Relaxed structures: amorphous Si47Te27Se26

A learned potential made each cell by melting and quenching, and DFT then relaxed it at 0 K.

A cell of the glass, with its volume free (26 Se, 47 Si and 27 Te atoms), relaxed in r2SCAN+rVV10:
100
Lattice="14.3405 0 0 0 14.3405 0 0 0 14.3405" pbc="T T T"
Se 6.434 0.839 0.337
Se 12.286 0.43 0.438
Si 4.375 1.773 0.56
Si 9.739 4.128 0.578
Te 1.356 5.308 0.676
Te 11.898 7.57 0.947
Si 12.989 2.443 1.291
Si 7.544 4.924 1.281
Te 4.686 7.432 1.323
Se 8.287 8.867 1.262
Se 1.381 13.485 1.417
Si 2.159 11.252 1.567
Si 7.079 7.115 2.124
Se 11.028 3.207 2.286
Se 0.772 9.651 2.429
Se 4.246 11.306 2.487
Si 1.943 3.802 2.622
Si 4.107 2.733 2.662
Se 0.298 2.172 2.947
Te 6.504 3.56 3.153
Se 13.904 6.232 3.659
Se 10.428 6.347 3.944
Se 11.127 10.117 3.962
Te 6.442 0.099 4.208
Si 1.511 5.352 4.337
Se 6.886 7.48 4.4
Si 4.244 1.262 4.497
Se 13.037 13.183 4.532
Si 3.606 12.055 4.555
Se 2.519 14.123 4.615
Si 0.394 9.771 4.707
Se 3.063 6.915 4.923
Si 11.341 8.142 5.124
Si 12.85 10.992 5.229
Si 13.65 7.762 5.436
Si 8.755 6.503 5.462
Si 5.852 5.208 5.724
Si 5.554 12.59 5.696
Te 11.947 2.268 5.927
Te 2.324 10.554 6.119
Te 7.281 10.823 6.193
Se 0.802 4.255 6.333
Se 8.109 4.529 6.303
Si 12.747 14.301 6.507
Te 4.565 2.621 6.824
Te 9.809 8.11 7.115
Si 14.275 6.346 7.247
Si 3.29 6.529 7.209
Se 7.814 0.556 7.456
Se 4.527 13.45 7.55
Te 0.68 0.171 7.598
Si 2.802 4.289 7.609
Te 12.949 10.138 7.563
Te 5.616 6.799 7.929
Te 11.053 13.006 7.879
Si 12.461 3.056 8.296
Se 12.552 5.412 8.449
Se 1.576 7.515 8.411
Si 6.813 11.199 8.655
Si 6.493 13.532 8.744
Si 9.631 0.535 8.857
Se 4.746 10.276 9.132
Si 13.978 1.513 9.439
Te 10.194 2.947 9.358
Te 2.269 4.392 10.1
Te 8.599 10.135 10.056
Te 3.373 0.461 10.34
Te 6.547 2.731 10.268
Te 1.016 11.626 10.519
Te 8.483 5.858 10.567
Si 6.849 0.276 10.817
Si 1.505 2.077 10.775
Te 12.524 0.003 10.856
Se 9.044 14.002 10.926
Te 11.533 8.287 11.172
Si 4.899 9.827 11.365
Se 4.393 7.575 11.692
Si 3.098 11.264 12.003
Si 7.821 3.903 12.073
Si 7.139 10.114 12.123
Te 12.785 4.736 12.255
Si 9.671 7.088 12.397
Si 3.681 13.499 12.477
Si 0.077 12.09 12.882
Si 5.966 13.836 12.861
Si 13.779 0.044 13.026
Te 0.891 8.362 12.975
Si 1.007 1.758 13.051
Se 9.417 2.641 13.17
Si 12.769 8.859 13.312
Si 5.796 6.998 13.417
Si 7.851 8.247 13.417
Se 4.275 3.598 13.475
Si 6.282 4.72 13.624
Si 1.721 10.631 13.72
Si 10.999 5.771 13.817
Te 12.215 11.247 13.805
Te 7.224 11.907 13.869
Si 14.186 3.59 14.003
Si 2.599 0.383 14.177

A cell of the glass, with its volume free (26 Se, 47 Si and 27 Te atoms), relaxed in r2SCAN+rVV10:
100
Lattice="14.6199 0 0 0 14.6199 0 0 0 14.6199" pbc="T T T"
Te 3.675 11.064 0.2
Te 0.748 6.693 0.41
Si 10.408 5.13 0.659
Te 8.617 3.392 0.783
Si 3.249 6.8 0.956
Te 11.911 9.028 1.559
Se 3.813 3.233 1.721
Si 3.874 8.963 1.768
Te 7.968 10.225 2.217
Te 14.616 1.404 2.315
Te 12.411 12.701 2.264
Si 3.944 5.316 2.726
Te 6.403 5.954 2.721
Te 1.63 9.498 2.861
Te 11.352 5.437 2.976
Se 10.582 1.376 3.26
Si 5.737 9.57 3.253
Si 12.603 0.311 3.444
Si 11.647 10.537 3.403
Te 6.996 2.358 3.796
Te 0.359 5.875 3.896
Si 9.48 10.197 4.279
Si 10.757 3.392 4.376
Se 3.978 0.267 4.542
Si 5.97 7.631 4.509
Se 4.802 11.181 4.592
Si 0.317 1.622 4.799
Si 2.728 5.687 4.822
Se 7.932 13.237 4.888
Se 13.024 9.595 5.024
Si 3.006 9.755 4.952
Se 0.801 12.528 5.043
Te 9.903 7.952 5.277
Si 14.552 3.884 5.416
Si 8.654 3.263 5.479
Si 3.861 7.665 5.506
Se 13.147 0.453 5.643
Si 5.67 1.347 5.655
Si 2.23 0.76 5.941
Si 7.63 7.459 6.134
Si 9.001 11.604 6.075
Te 12.209 4.042 6.392
Si 1.899 11.086 6.526
Si 7.382 0.038 6.58
Si 1.865 4.371 6.664
Se 11.012 12.573 6.656
Si 12.419 10.786 6.866
Se 5.149 3.112 6.998
Si 14.445 11.893 7.045
Se 9.012 1.624 7.109
Te 8.009 5.139 7.144
Si 3.007 2.46 7.337
Se 0.318 7.416 7.673
Se 3.402 12.22 7.843
Te 4.253 8.453 7.89
Si 6.776 8.82 7.893
Si 2.055 14.071 7.891
Si 7.91 10.979 8.132
Si 1.391 5.601 8.557
Te 6.714 13.202 8.562
Se 14.568 13.544 8.604
Se 10.586 7.648 8.832
Si 12.036 9.484 8.782
Te 2.781 1.225 9.526
Si 13.977 8.432 9.485
Se 14.609 4.409 9.938
Se 6.971 7.65 9.851
Se 3.229 5.736 9.959
Se 0.726 10.142 10.159
Se 10.984 3.881 10.279
Si 9.047 10.584 10.289
Si 9.089 8.254 10.519
Te 8.981 0.534 10.559
Si 11.361 10.758 10.614
Se 12.233 12.833 10.945
Si 13.233 7.266 11.416
Si 1.618 5.078 11.456
Se 3.861 8.831 11.55
Si 11.538 5.595 11.73
Si 10 2.463 11.829
Se 5.813 12.272 11.758
Se 7.655 5.345 11.854
Si 1.626 9.116 11.987
Si 10.542 13.892 12.102
Si 7.875 11.268 12.225
Si 9.503 6.668 12.287
Si 0.71 6.988 12.522
Te 12.145 9.3 12.592
Si 4.99 10.385 12.721
Te 5.812 2.323 12.805
Te 1.988 3.097 12.966
Si 8.128 3.431 12.965
Te 11.655 1.203 13.286
Te 7.029 9.224 13.508
Se 4.57 6.042 13.829
Te 1.099 10.808 13.813
Te 9.398 12.439 13.828
Te 12.442 4.588 13.882
Si 4.152 3.812 14.11
Se 9.557 7.139 14.545

A cell of the glass, with its volume free (26 Se, 47 Si and 27 Te atoms), relaxed in r2SCAN+rVV10:
100
Lattice="14.5956 0 0 0 14.5956 0 0 0 14.5956" pbc="T T T"
Si 1.407 4.829 0.246
Te 13.153 7.251 0.4
Si 8.895 9.992 0.403
Te 3.603 6.067 0.77
Te 12.383 11.206 0.963
Te 2.052 2.451 1.057
Si 10.817 6.642 1.13
Te 2.409 10.03 1.059
Te 8.997 3.126 1.47
Se 8.643 11.943 1.631
Si 12.925 3.849 1.71
Te 7.312 6.75 1.675
Si 14.444 5.624 1.833
Si 9.34 8.279 1.925
Se 4.343 13.518 2.204
Si 2.607 7.846 2.325
Si 10.827 4.613 2.382
Si 10.536 11.288 2.724
Si 3.58 11.421 2.801
Se 13.593 2.094 3.069
Te 5.025 4.163 3.316
Si 0.721 7.072 3.555
Te 9.981 0.492 3.738
Si 5.95 6.518 3.769
Se 10.034 9.312 3.846
Te 5.593 10.282 3.772
Si 4.283 8.159 3.923
Te 14.119 9.044 4.244
Si 3.478 13.915 4.294
Se 2.647 1.453 4.419
Se 2.073 12.115 4.408
Si 11.041 12.895 4.387
Se 13.331 13.004 4.435
Si 11.808 2.098 4.505
Te 10.809 4.404 4.89
Se 6.096 2.892 5.364
Te 1.86 5.746 5.472
Te 7.445 7.005 5.715
Si 4.338 1.584 5.952
Si 3.393 7.69 6.011
Se 4.943 13.972 6.061
Te 9.963 12.096 6.543
Si 13.391 13.794 6.586
Si 12.38 1.359 6.678
Se 1.03 13.897 7.107
Si 5.417 7.375 7.2
Te 2.373 9.665 7.213
Si 12.105 12.284 7.832
Te 10.186 1.646 7.857
Te 13.926 2.94 8.049
Te 3.439 2.408 8.192
Te 12.831 9.925 8.315
Si 1.257 1.193 8.369
Se 5.244 5.497 8.487
Se 6.084 11.202 8.714
Si 5.881 8.925 8.941
Se 1.255 6.42 9.308
Si 2.167 8.471 9.409
Se 7.877 8.028 9.656
Si 11.502 13.286 9.852
Si 11.209 1.019 10.078
Se 1.544 11.783 10.088
Te 8.669 4.513 10.175
Si 6.711 6.124 10.165
Se 9.709 11.957 10.242
Se 7.625 0.143 10.316
Si 0.626 0.821 10.59
Si 13.26 2.15 10.641
Si 4.239 8.486 10.578
Se 4.416 13.849 10.734
Si 0.76 9.719 10.82
Si 13.04 10.134 10.837
Te 12.607 6.041 10.866
Si 5.54 11.808 10.872
Si 9.356 1.025 11.513
Si 0.449 6.567 11.507
Si 0.699 13.267 11.528
Se 2.13 1.873 11.922
Se 4.1 10.351 11.916
Te 12.894 12.515 11.858
Si 6.069 0.292 11.982
Te 5.035 6.521 12.018
Si 13.567 4.091 12.11
Si 8.502 3.063 12.225
Se 11.495 9.081 12.229
Si 1.261 4.66 12.502
Si 9.429 12.308 12.506
Se 1.177 8.461 12.682
Si 7.111 11.865 12.664
Te 6.096 2.658 12.965
Se 9.934 14.39 13.358
Se 13.217 1.112 13.647
Se 9.806 6.088 13.707
Si 10.7 10.701 13.708
Si 0.969 1.2 13.807
Te 6.764 9.627 13.77
Si 10.002 3.795 13.892
Te 1.523 13.32 13.908
Se 6.291 13.638 13.88
Si 12.411 3.345 13.998

A cell of the glass, with its volume free (26 Se, 47 Si and 27 Te atoms), relaxed in r2SCAN+rVV10:
100
Lattice="14.4844 0 0 0 14.4844 0 0 0 14.4844" pbc="T T T"
Si 12.011 4.093 0.182
Si 0.415 8.455 0.239
Si 7.203 11.266 0.24
Te 11.446 11.873 0.152
Si 1.712 11.865 0.38
Si 2.866 0.946 0.817
Si 3.773 4.489 0.786
Si 8.689 9.453 0.758
Si 5.226 10.146 0.774
Si 9.997 13.809 0.832
Si 1.003 13.999 0.881
Te 11.218 6.293 1.184
Te 4.038 12.348 1.163
Si 2.959 6.612 1.394
Si 6.68 1.923 1.585
Te 8.582 3.547 1.743
Te 0.441 6.379 1.721
Si 7.975 12.965 1.663
Si 12.894 0.874 1.815
Se 7.562 7.9 2.04
Te 0.715 10.241 1.969
Si 10.411 10.446 1.967
Te 13.314 3.311 2.204
Si 4.95 3.317 2.479
Se 10.798 0.536 2.601
Si 5.655 9.045 2.802
Se 6.587 14.453 2.786
Te 3.208 1.629 3.234
Te 0.08 14.095 3.222
Si 4.272 7.179 3.287
Te 12.052 9.15 3.363
Te 8.939 11.653 3.64
Si 5.351 5.129 4.078
Te 5.449 10.753 4.496
Se 7.596 5.247 4.66
Se 2.994 8.224 4.911
Se 2.003 4.537 5.019
Se 13.81 6.804 5.295
Si 11.069 10.424 5.353
Te 11.963 12.911 5.685
Si 1.564 6.662 5.785
Te 8.286 0.324 5.937
Si 4.117 4.486 5.95
Se 10.48 6.766 6.08
Se 4.869 2.407 6.72
Si 7.435 5.359 6.973
Se 2.828 13.085 6.992
Si 9.689 13.054 7.014
Si 12.465 7.433 7.056
Te 0.783 2.128 7.154
Te 8.364 10.938 7.243
Si 12.112 9.713 7.376
Se 10.531 3.208 7.473
Si 9.687 5.335 7.699
Si 8.648 1.919 7.847
Si 6.704 3.305 7.811
Si 4.159 5.934 7.818
Te 6.189 7.413 7.757
Si 13.495 13.126 7.796
Si 1.039 14.329 7.83
Te 1.915 6.949 8.261
Te 14.068 10.771 8.544
Si 10.238 10.122 8.781
Se 12.359 0.177 9.116
Se 12.856 6.374 9.051
Si 3.234 12.856 9.208
Si 10.337 13.637 9.176
Si 10.637 6.362 9.621
Si 4.4 4.739 9.799
Se 3.403 10.633 9.811
Se 8.844 0.796 9.865
Se 9.394 8.301 9.902
Te 5.385 13.96 9.91
Te 2.611 2.973 10.112
Se 6.459 3.743 10.057
Se 1.418 13.897 10.12
Se 10.434 11.728 10.462
Si 4.256 6.186 11.664
Se 5.557 8.063 11.755
Si 10.918 5.579 11.867
Si 3.476 11.192 12.022
Se 2.078 6.47 12.202
Si 4.945 13.053 12.254
Si 3.681 2.597 12.387
Se 9.123 4.246 12.38
Te 13.075 4.331 12.368
Se 7.032 12.041 12.528
Se 1.267 11.485 12.658
Te 13.151 8.796 12.907
Te 10.089 0.723 13.213
Se 9.18 8.629 13.163
Si 4.283 9.342 13.237
Te 5.394 4.472 13.261
Si 11.076 7.38 13.403
Si 4.438 0.572 13.505
Te 13.596 0.345 13.905
Se 6.62 1.241 13.876
Si 2.555 7.928 13.939
Te 1.864 3.117 14.24
Si 9.968 3.052 14.173

A cell of the glass, with its volume free (26 Se, 47 Si and 27 Te atoms), relaxed in r2SCAN+rVV10:
100
Lattice="14.3788 0 0 0 14.3788 0 0 0 14.3788" pbc="T T T"
Te 3.25 11.676 0.089
Si 14.058 10.031 0.198
Se 7.703 8.722 0.658
Te 11.242 7.107 1.227
Te 2.055 7.362 1.202
Se 5.206 14.162 1.512
Te 6.05 3.604 1.7
Se 10.472 11.118 1.654
Te 8.977 0.851 2.176
Si 8.66 9.901 2.414
Si 6.438 1.243 2.544
Se 13.989 10.045 2.516
Te 12.468 3.136 2.612
Te 5.326 6.995 2.724
Te 6.7 11.476 2.753
Te 2.269 2.987 2.857
Si 12.149 11.258 3.237
Te 12.567 13.759 3.287
Si 10.041 2.762 3.404
Se 8.975 4.835 3.508
Si 4.614 3.509 3.755
Se 3.553 9.916 4.203
Te 9.163 8.386 4.365
Si 6.696 8.027 4.557
Se 1.965 13.406 4.552
Si 4.41 5.68 4.741
Si 5.787 10.153 4.712
Si 13.298 4.129 4.783
Si 1.287 3.967 4.922
Te 5.775 1.645 5.004
Se 12.768 6.371 5.123
Si 14.168 13.635 5.226
Se 2.222 6.044 5.389
Te 11.568 10.555 5.603
Si 2.624 11.466 5.592
Si 10.094 2.47 5.703
Te 7.898 13.201 5.685
Si 9.27 4.634 5.784
Si 5.949 6.699 6.323
Si 12.316 2.713 6.42
Se 0.922 10.165 6.378
Si 13.629 11.706 6.516
Si 11.147 5.843 6.615
Si 8.991 0.778 6.816
Si 14.01 1.085 6.761
Te 1.719 2.51 6.949
Si 5.764 10.683 7.027
Se 4.064 12.221 7.195
Si 7.53 5.192 7.293
Se 10.978 14.144 7.369
Se 10.515 7.566 7.942
Si 7.535 12.03 7.951
Te 5.131 8.399 8.073
Se 12.294 4.356 8.183
Te 6.159 3.378 8.481
Si 7.85 1.474 8.757
Se 13.239 12.123 8.765
Si 13.971 14.31 8.845
Si 9.017 6.058 8.913
Se 9.431 10.98 8.881
Si 9.908 13.226 9.164
Se 1.784 14.368 9.489
Si 7.57 13.683 9.683
Si 10.45 4.318 9.76
Te 3.446 5.651 9.972
Si 9.488 2.208 10.236
Te 13.98 7.26 10.31
Se 13.001 1.104 10.534
Te 1.566 3.705 10.47
Se 7.995 7.281 10.537
Te 4.954 12.432 10.496
Si 10.875 0.293 10.693
Se 1.781 10.722 10.795
Si 1.852 6.954 11.376
Si 1.921 14.342 11.806
Si 10.994 5.156 11.927
Si 2.624 9.016 12.034
Te 4.196 0.975 12.065
Si 8.051 13.629 12.1
Te 5.117 8.757 12.311
Si 8.664 2.73 12.369
Si 8.908 6.166 12.351
Te 10.68 9.408 12.387
Si 12.921 6.467 12.466
Si 2.56 2.809 12.601
Si 5.321 11.254 12.579
Si 1.545 12.161 12.566
Se 7.338 4.545 12.781
Te 10.482 13.574 12.91
Se 7.269 1.138 13.201
Se 7.408 11.785 13.348
Te 0.686 1.383 13.511
Te 10.932 3.113 13.454
Si 1.7 5.913 13.504
Se 13.786 12.047 13.46
Se 14.052 4.907 13.734
Si 12.494 8.356 13.788
Se 3.41 4.467 13.896
Si 9.474 7.802 13.948
Si 1.91 9.432 14.204

A cell of the glass, with its volume free (26 Se, 47 Si and 27 Te atoms), relaxed in r2SCAN+rVV10:
100
Lattice="14.4715 0 0 0 14.4715 0 0 0 14.4715" pbc="T T T"
Si 1.956 10.836 0.025
Si 1.587 8.524 0.164
Si 13.144 0.72 0.321
Si 13.707 4.335 0.359
Te 1.791 4.451 0.441
Se 13.838 8.199 0.672
Se 4.104 11.094 0.755
Si 0.661 14.025 0.876
Si 9.511 0.331 1.073
Se 9.725 9.487 1.09
Se 0.152 11.78 1.101
Si 7.807 8.218 1.162
Se 4.718 6.001 1.578
Si 8.203 12.979 1.749
Se 8.248 6.08 1.976
Si 12.542 1.687 2.346
Te 2.774 7.612 2.402
Se 13.253 3.856 2.544
Si 4.237 9.779 2.616
Se 10.258 1.781 2.674
Si 9.273 11.06 2.759
Si 6.377 8.876 2.89
Te 6.005 13.475 2.899
Si 6.296 6.572 3.132
Si 1.411 14.45 3.123
Te 2.835 2.089 3.246
Se 0.459 9.139 3.672
Te 11.673 6.991 3.889
Te 11.518 11.205 3.973
Te 13.563 0.208 4.137
Si 7.596 10.307 4.239
Se 6.615 2.204 4.576
Si 3.962 11.022 4.575
Si 2.344 12.793 4.671
Si 13.763 7.463 4.91
Si 6.118 11.976 4.961
Te 0.989 5.503 5.122
Si 4.419 1.753 5.186
Se 5.869 6.002 5.286
Te 9.134 13.715 5.496
Te 9.354 4.934 5.557
Si 1.018 9.807 5.788
Si 6.996 4.068 5.923
Se 0.583 12.035 5.979
Te 8.961 9.272 6.143
Si 10.205 11.598 6.135
Te 3.877 14.024 6.317
Te 3.417 9.37 6.422
Se 11.852 2.087 6.481
Si 6.779 13.502 6.658
Te 3.656 3.421 6.898
Se 13.887 8.681 6.929
Si 10.826 3.927 7.337
Si 0.026 4.567 7.265
Te 0.885 0.517 7.796
Si 13.745 2.399 7.769
Se 12.459 5.537 7.77
Si 7.108 9.117 8.031
Te 6.063 3.631 8.217
Te 11.115 11.782 8.502
Te 6.791 11.666 8.608
Te 1.731 5.616 8.82
Se 9.593 3.508 9.248
Te 10.896 7.848 9.31
Si 8.561 8.58 9.904
Si 8.947 12.096 9.9
Si 13.092 2.44 9.99
Si 0.325 14.194 10.153
Se 12.601 0.248 10.565
Se 3.893 1.16 10.632
Si 11.368 3.868 10.686
Te 0.611 11.759 10.659
Se 7.752 6.573 10.761
Se 8.876 14.187 10.892
Te 4.203 8.505 11.021
Si 1.062 4.849 11.116
Si 11.659 6.219 11.109
Se 0.521 8.391 11.38
Si 1.749 0.957 11.545
Si 0.279 2.759 11.559
Si 13.927 6.399 11.734
Te 8.787 10.355 11.686
Se 4.487 12.043 11.772
Si 6.001 7.082 12.115
Si 5.012 14.244 12.191
Te 5.071 4.741 12.453
Si 2.311 12.122 12.531
Si 2.385 7.704 12.575
Se 10.992 2.87 12.739
Si 2.646 5.393 12.708
Si 7.369 14.135 12.679
Se 10.907 6.745 13.263
Si 13.217 2.608 13.355
Si 2.093 14.249 13.525
Se 6.453 8.568 13.792
Si 13.101 6.398 13.917
Te 7.889 1.69 14.084
Se 7.615 12.274 14.059
Te 11.315 13.544 14.283
Te 4.279 0.567 14.447
